Relaxed structures from a DFT study of the etch step (*O)3SiF + HF(g) + iPrOH(g) → (*O)2SiF2 + *OH + CH3(CH(CH3)(OH))(g) (HF breaking the Si-O back bond, with iPrOH as the proton's relay) on amorphous SiO2 with 4.1 OH per nm²

They can include metastable forms, forms that only their symmetry keeps from distorting, and reference structures, such as a clean host or a free molecule. Many lattices were held, and may come from another functional. Learned potentials proposed many of the starting structures, and made any amorphous part.

A slab (3 C, 2 F, 20 H, 60 O and 29 Si atoms), relaxed in r2SCAN+rVV10 with the first 34 atoms held:
114
Lattice="12.0481 0 0 -0.1842 12.0409 0 0 0 27.5" pbc="T T F"
H 6.495 8.504 6
H 1.397 2.37 6.221
H 5.891 4.253 6.189
H 11.44 11.547 6.235
O 0.269 11.591 6.618
O 0.771 2.226 6.933
O 8.161 3.645 7.092
H 10.633 4.226 7.212
Si 6.606 3.958 7.436
Si 6.571 8.685 7.449
Si 0.771 0.764 7.654
O 7.192 10.182 7.743
H 2.94 4.14 7.884
Si 9.444 3.98 8.027
O 5.941 2.668 8.148
O 7.549 7.546 8.092
O 5.076 8.57 8.086
O 2.237 0.405 8.21
O 6.488 5.182 8.481
O 9.145 0.083 8.704
O 11.695 0.874 8.784
O 9.067 5.368 8.81
O 3.884 10.753 8.875
O 9.703 2.679 8.951
Si 7.654 6.183 8.968
Si 7.948 10.878 9
Si 3.326 0.06 9.347
Si 10.2 1.178 9.301
Si 4.285 9.267 9.312
O 8.806 9.659 9.647
O 2.968 8.441 9.835
O 6.863 11.426 10.101
O 5.329 9.28 10.562
O 2.308 11.819 10.685
Si 3.015 4.295 9.326
O 3.047 5.893 9.438
O 4.474 1.157 9.656
Si 5.356 2.512 9.657
O 4.377 3.738 9.994
O 1.797 3.606 10.145
O 7.313 6.456 10.52
Si 2.866 7.014 10.554
O 6.537 2.612 10.77
O 10.329 1.093 10.906
O 1.408 6.785 11.221
Si 9.179 9.485 11.226
O 11.719 3.272 11.531
O 10.644 10.047 11.528
O 4.138 7.024 11.573
Si 1.288 3.318 11.661
O 9.003 7.972 11.745
Si 7.079 11.496 11.707
O 9.024 3.182 11.755
Si 10.439 2.369 11.911
Si 4.973 8.39 11.918
Si 7.592 2.443 11.98
Si 7.675 7.064 11.965
Si 1.993 0.288 12.137
O 7.935 0.865 12.079
O 8.133 10.349 12.112
O 1.954 1.926 12.206
O 0.301 11.831 12.367
O 6.404 7.931 12.531
O 1.67 4.591 12.623
Si 1.145 6.14 12.687
O 5.819 11.328 12.704
Si 11.38 10.644 12.841
O 3.992 9.239 12.876
O 8.006 5.912 13.033
O 11.658 6.211 13.217
O 2.73 11.595 13.256
O 10.694 1.877 13.416
O 0.173 9.386 13.407
O 7.033 2.815 13.458
O 1.905 7.198 13.675
O 10.315 11.309 13.895
Si 3.348 10.263 13.962
H 7.924 10.306 14.327
Si 1.108 8.463 14.36
Si 5.918 11.308 14.361
Si 10.278 0.772 14.525
Si 8.503 5.66 14.557
Si 7.323 1.912 14.786
H 10.04 4.059 14.831
O 9.077 4.154 14.78
Si 11.298 6.435 14.811
O 6.179 0.788 14.884
O 8.73 1.13 14.887
O 9.707 6.702 14.927
O 2.261 9.47 14.879
O 7.13 10.373 14.87
O 4.538 10.719 14.941
H 6.545 6.421 15.326
O 0.074 7.731 15.387
O 11.756 5.043 15.479
O 7.261 5.832 15.58
O 11.203 0.86 15.832
F 7.082 2.823 16.062
H 11.508 4.619 16.32
H 11.156 1.661 16.38
F 10.904 3.286 17.219
H 8.094 3.639 17.311
H 9.94 3.485 17.587
H 8.882 5.825 17.716
O 8.734 3.776 18.031
H 6.504 5.221 18.119
C 8.617 5.145 18.536
C 7.187 5.384 18.956
H 10.628 5.059 19.324
H 7.065 6.416 19.293
C 9.612 5.274 19.664
H 6.915 4.714 19.776
H 9.593 6.292 20.058
H 9.362 4.583 20.473

A slab (2 F, 12 H, 59 O and 29 Si atoms), relaxed in r2SCAN+rVV10 with the first 34 atoms held:
102
Lattice="12.0481 0 0 -0.1842 12.0409 0 0 0 27.5" pbc="T T F"
H 6.495 8.504 6
H 1.397 2.37 6.221
H 5.891 4.253 6.189
H 11.44 11.547 6.235
O 0.269 11.591 6.618
O 0.771 2.226 6.933
O 8.161 3.645 7.092
H 10.633 4.226 7.212
Si 6.606 3.958 7.436
Si 6.571 8.685 7.449
Si 0.771 0.764 7.654
O 7.192 10.182 7.743
H 2.94 4.14 7.884
Si 9.444 3.98 8.027
O 5.941 2.668 8.148
O 7.549 7.546 8.092
O 5.076 8.57 8.086
O 2.237 0.405 8.21
O 6.488 5.182 8.481
O 9.145 0.083 8.704
O 11.695 0.874 8.784
O 9.067 5.368 8.81
O 3.884 10.753 8.875
O 9.703 2.679 8.951
Si 7.654 6.183 8.968
Si 7.948 10.878 9
Si 3.326 0.06 9.347
Si 10.2 1.178 9.301
Si 4.285 9.267 9.312
O 8.806 9.659 9.647
O 2.968 8.441 9.835
O 6.863 11.426 10.101
O 5.329 9.28 10.562
O 2.308 11.819 10.685
Si 2.938 4.265 9.352
O 2.954 5.865 9.494
Si 5.344 2.52 9.644
O 4.48 1.149 9.658
O 4.308 3.702 10.001
O 1.704 3.581 10.191
O 7.352 6.487 10.524
O 6.6 2.672 10.639
Si 2.861 7.021 10.587
O 10.255 1.032 10.904
Si 9.297 9.553 11.191
O 1.45 6.802 11.36
O 10.86 9.875 11.373
O 4.164 7.032 11.568
Si 1.273 3.243 11.732
Si 7.171 11.546 11.715
O 11.714 3.046 11.809
O 8.998 8.084 11.773
O 9.036 3.126 11.921
Si 7.699 7.144 11.948
Si 4.987 8.405 11.911
Si 7.489 2.576 11.992
O 8.465 10.642 12.034
Si 10.361 2.179 12.051
Si 2.064 0.277 12.153
O 7.685 0.989 12.193
O 2.046 1.902 12.249
O 0.376 11.779 12.32
O 6.42 7.981 12.524
O 1.677 4.525 12.675
Si 11.663 10.403 12.668
Si 1.218 6.082 12.794
O 6.039 11.052 12.773
O 4.011 9.226 12.899
O 8.061 6.037 13.054
O 0.636 9.211 13.059
O 6.676 3.286 13.177
O 2.815 11.612 13.277
O 11.742 6.154 13.369
O 10.405 1.451 13.49
O 2.05 7.036 13.842
H 7.205 3.624 13.922
O 10.693 10.831 13.899
Si 3.457 10.298 13.982
Si 1.31 8.429 14.314
Si 6.197 10.958 14.407
Si 10.758 0.285 14.548
Si 8.342 6.113 14.641
Si 11.32 6.572 14.904
O 2.381 9.485 14.916
O 7.224 9.841 14.923
O 4.675 10.75 14.935
O 6.971 0.304 15.016
O 9.737 6.848 14.972
H 7.082 8.883 14.98
O 8.274 4.55 15.068
O 0.108 0.729 15.247
O 0.114 7.927 15.299
H 6.321 6.675 15.402
O 7.215 7.032 15.397
O 9.582 0.209 15.655
H 8.514 4.201 15.931
H 0.442 0.19 15.968
O 11.593 5.371 15.958
Si 8.105 0.605 16.108
H 0.431 5.019 16.066
F 8.059 2.16 16.412
F 7.602 11.936 17.472

A slab (2 F, 12 H, 59 O and 29 Si atoms), relaxed in r2SCAN+rVV10 with the first 34 atoms held:
102
Lattice="12.0481 0 0 -0.1842 12.0409 0 0 0 27.5" pbc="T T F"
H 6.495 8.504 6
H 1.397 2.37 6.221
H 5.891 4.253 6.189
H 11.44 11.547 6.235
O 0.269 11.591 6.618
O 0.771 2.226 6.933
O 8.161 3.645 7.092
H 10.633 4.226 7.212
Si 6.606 3.958 7.436
Si 6.571 8.685 7.449
Si 0.771 0.764 7.654
O 7.192 10.182 7.743
H 2.94 4.14 7.884
Si 9.444 3.98 8.027
O 5.941 2.668 8.148
O 7.549 7.546 8.092
O 5.076 8.57 8.086
O 2.237 0.405 8.21
O 6.488 5.182 8.481
O 9.145 0.083 8.704
O 11.695 0.874 8.784
O 9.067 5.368 8.81
O 3.884 10.753 8.875
O 9.703 2.679 8.951
Si 7.654 6.183 8.968
Si 7.948 10.878 9
Si 3.326 0.06 9.347
Si 10.2 1.178 9.301
Si 4.285 9.267 9.312
O 8.806 9.659 9.647
O 2.968 8.441 9.835
O 6.863 11.426 10.101
O 5.329 9.28 10.562
O 2.308 11.819 10.685
Si 2.956 4.265 9.351
O 2.972 5.865 9.487
Si 5.352 2.514 9.647
O 4.479 1.149 9.658
O 4.327 3.706 10.003
O 1.727 3.575 10.188
O 7.354 6.474 10.525
O 6.608 2.634 10.648
Si 2.867 7.018 10.583
O 10.264 1.033 10.905
Si 9.27 9.531 11.196
O 1.452 6.793 11.344
O 10.816 9.914 11.389
O 4.169 7.029 11.564
Si 1.289 3.242 11.727
Si 7.154 11.561 11.707
O 11.728 3.054 11.785
O 9.01 8.054 11.77
O 9.05 3.142 11.901
Si 4.993 8.397 11.912
Si 10.375 2.196 12.038
Si 7.514 2.568 11.994
Si 7.697 7.12 11.954
O 8.371 10.556 12.076
Si 2.066 0.271 12.157
O 7.767 0.98 12.183
O 2.05 1.896 12.252
O 0.374 11.781 12.34
O 6.439 8.001 12.501
O 1.688 4.523 12.671
Si 11.637 10.419 12.681
Si 1.215 6.078 12.782
O 5.968 11.172 12.75
O 4.021 9.229 12.896
O 8.035 6.03 13.073
O 0.588 9.214 13.075
O 6.696 3.242 13.19
O 11.737 6.14 13.346
O 2.812 11.599 13.28
O 10.428 1.488 13.488
O 2.038 7.043 13.823
H 7.198 3.651 13.92
O 10.642 10.859 13.896
Si 3.441 10.276 13.984
H 7.965 9.806 14.248
Si 1.282 8.416 14.314
Si 6.134 11.04 14.374
Si 10.718 0.316 14.552
Si 8.273 6.141 14.677
O 7.151 9.821 14.771
Si 11.29 6.547 14.879
O 9.717 6.851 14.931
O 2.355 9.475 14.908
O 4.66 10.73 14.948
O 6.88 0.362 15.049
O 8.229 4.575 15.107
O 0.044 0.722 15.31
O 0.091 7.9 15.291
H 7.059 7.926 15.333
O 7.133 6.967 15.456
O 9.487 0.232 15.6
O 11.56 5.338 15.921
H 0.358 0.16 16.023
H 8.295 4.28 16.018
H 0.388 4.955 15.998
Si 8.039 0.645 16.124
F 8.004 2.18 16.484
F 7.566 11.912 17.461

A slab (2 F, 12 H, 59 O and 29 Si atoms), relaxed in r2SCAN+rVV10 with the first 34 atoms held:
102
Lattice="12.0481 0 0 -0.1842 12.0409 0 0 0 27.5" pbc="T T F"
H 6.495 8.504 6
H 1.397 2.37 6.221
H 5.891 4.253 6.189
H 11.44 11.547 6.235
O 0.269 11.591 6.618
O 0.771 2.226 6.933
O 8.161 3.645 7.092
H 10.633 4.226 7.212
Si 6.606 3.958 7.436
Si 6.571 8.685 7.449
Si 0.771 0.764 7.654
O 7.192 10.182 7.743
H 2.94 4.14 7.884
Si 9.444 3.98 8.027
O 5.941 2.668 8.148
O 7.549 7.546 8.092
O 5.076 8.57 8.086
O 2.237 0.405 8.21
O 6.488 5.182 8.481
O 9.145 0.083 8.704
O 11.695 0.874 8.784
O 9.067 5.368 8.81
O 3.884 10.753 8.875
O 9.703 2.679 8.951
Si 7.654 6.183 8.968
Si 7.948 10.878 9
Si 3.326 0.06 9.347
Si 10.2 1.178 9.301
Si 4.285 9.267 9.312
O 8.806 9.659 9.647
O 2.968 8.441 9.835
O 6.863 11.426 10.101
O 5.329 9.28 10.562
O 2.308 11.819 10.685
Si 2.949 4.272 9.35
O 2.976 5.869 9.488
Si 5.345 2.519 9.648
O 4.483 1.15 9.66
O 4.319 3.707 10.002
O 1.72 3.581 10.185
O 7.342 6.438 10.537
Si 2.87 7.021 10.588
O 6.577 2.669 10.697
O 10.271 1.036 10.903
Si 9.261 9.497 11.198
O 1.454 6.787 11.343
O 10.81 9.873 11.393
O 4.171 7.035 11.57
Si 1.278 3.248 11.723
O 9.01 8.006 11.73
Si 7.146 11.509 11.711
O 11.715 3.071 11.783
O 9.045 3.135 11.896
Si 4.985 8.413 11.917
Si 10.38 2.191 12.039
Si 7.542 2.512 11.982
Si 7.675 7.115 11.964
Si 2.042 0.268 12.148
O 8.354 10.511 12.069
O 7.805 0.936 12.161
O 2.024 1.894 12.245
O 0.358 11.758 12.303
O 6.439 8.045 12.483
O 1.682 4.522 12.671
Si 11.645 10.384 12.671
O 5.921 11.212 12.731
Si 1.225 6.082 12.787
O 3.996 9.244 12.883
O 0.608 9.19 13.071
O 7.949 6.081 13.161
O 6.815 3.059 13.326
O 2.782 11.609 13.279
O 11.75 6.154 13.353
O 10.428 1.48 13.486
O 2.068 7.037 13.816
O 10.683 10.832 13.901
Si 3.428 10.289 13.977
Si 1.315 8.406 14.316
Si 6.012 11.372 14.371
Si 10.741 0.288 14.535
Si 8.224 6.493 14.729
O 6.275 0.894 14.776
Si 6.699 2.435 14.801
Si 11.228 6.646 14.835
O 9.718 7.156 14.775
O 2.364 9.479 14.915
O 4.622 10.779 14.934
O 7.221 10.508 14.993
H 7.218 8.488 15.127
H 8.054 10.977 15.215
O 0.066 0.751 15.272
O 7.152 7.538 15.309
O 0.149 7.883 15.317
O 9.484 0.115 15.563
F 8.097 2.46 15.562
F 5.67 3.251 15.646
O 8.151 5.129 15.593
H 9.064 0.937 15.853
O 11.233 5.402 15.886
H 0.415 0.189 15.968
H 8.975 4.831 15.993
H -0.018 4.881 16.009

A slab (2 F, 12 H, 59 O and 29 Si atoms), relaxed in r2SCAN+rVV10 with the first 34 atoms held:
102
Lattice="12.0481 0 0 -0.1842 12.0409 0 0 0 27.5" pbc="T T F"
H 6.495 8.504 6
H 1.397 2.37 6.221
H 5.891 4.253 6.189
H 11.44 11.547 6.235
O 0.269 11.591 6.618
O 0.771 2.226 6.933
O 8.161 3.645 7.092
H 10.633 4.226 7.212
Si 6.606 3.958 7.436
Si 6.571 8.685 7.449
Si 0.771 0.764 7.654
O 7.192 10.182 7.743
H 2.94 4.14 7.884
Si 9.444 3.98 8.027
O 5.941 2.668 8.148
O 7.549 7.546 8.092
O 5.076 8.57 8.086
O 2.237 0.405 8.21
O 6.488 5.182 8.481
O 9.145 0.083 8.704
O 11.695 0.874 8.784
O 9.067 5.368 8.81
O 3.884 10.753 8.875
O 9.703 2.679 8.951
Si 7.654 6.183 8.968
Si 7.948 10.878 9
Si 3.326 0.06 9.347
Si 10.2 1.178 9.301
Si 4.285 9.267 9.312
O 8.806 9.659 9.647
O 2.968 8.441 9.835
O 6.863 11.426 10.101
O 5.329 9.28 10.562
O 2.308 11.819 10.685
Si 2.956 4.272 9.352
O 2.985 5.869 9.496
Si 5.345 2.515 9.641
O 4.482 1.148 9.662
O 4.326 3.705 10.007
O 1.727 3.576 10.182
O 7.336 6.435 10.536
Si 2.868 7.023 10.594
O 6.602 2.646 10.656
O 10.27 1.055 10.907
Si 9.26 9.493 11.2
O 1.454 6.787 11.348
O 10.804 9.878 11.413
O 4.168 7.042 11.577
Si 1.277 3.261 11.721
O 9.008 7.999 11.726
Si 7.15 11.511 11.71
O 11.709 3.103 11.771
O 9.028 3.151 11.911
Si 4.988 8.416 11.922
Si 10.378 2.219 12.035
Si 7.536 2.505 11.963
Si 7.676 7.108 11.962
Si 2.039 0.266 12.148
O 8.344 10.5 12.07
O 7.815 0.936 12.155
O 1.995 1.892 12.252
O 0.355 11.759 12.318
O 6.441 8.033 12.493
O 1.699 4.525 12.668
Si 11.626 10.397 12.7
O 5.93 11.229 12.743
Si 1.233 6.085 12.801
O 4.021 9.26 12.895
O 0.578 9.205 13.121
O 7.958 6.06 13.151
O 6.723 3.06 13.252
O 2.785 11.615 13.277
O 11.765 6.154 13.372
O 10.448 1.525 13.489
O 2.081 7.057 13.809
O 10.642 10.881 13.899
Si 3.431 10.299 13.987
F 4.378 2.489 14.224
Si 1.317 8.408 14.342
Si 6.028 11.372 14.383
Si 10.738 0.328 14.546
Si 5.926 2.403 14.477
Si 8.281 6.451 14.712
O 9.738 7.163 14.743
O 6.368 0.9 14.792
Si 11.25 6.628 14.866
O 2.383 9.475 14.921
O 4.623 10.815 14.941
O 7.22 10.498 15.018
H 0.498 1.496 15.208
H 7.177 8.365 15.198
O 0.172 7.859 15.348
H 8.043 10.975 15.251
O 0.041 0.669 15.375
O 7.162 7.41 15.358
O 9.46 0.168 15.556
O 8.431 5.082 15.579
F 6.23 3.282 15.759
H 7.639 4.568 15.774
O 11.342 5.397 15.911
H 10.482 5.008 16.122
H 9.291 0.862 16.197
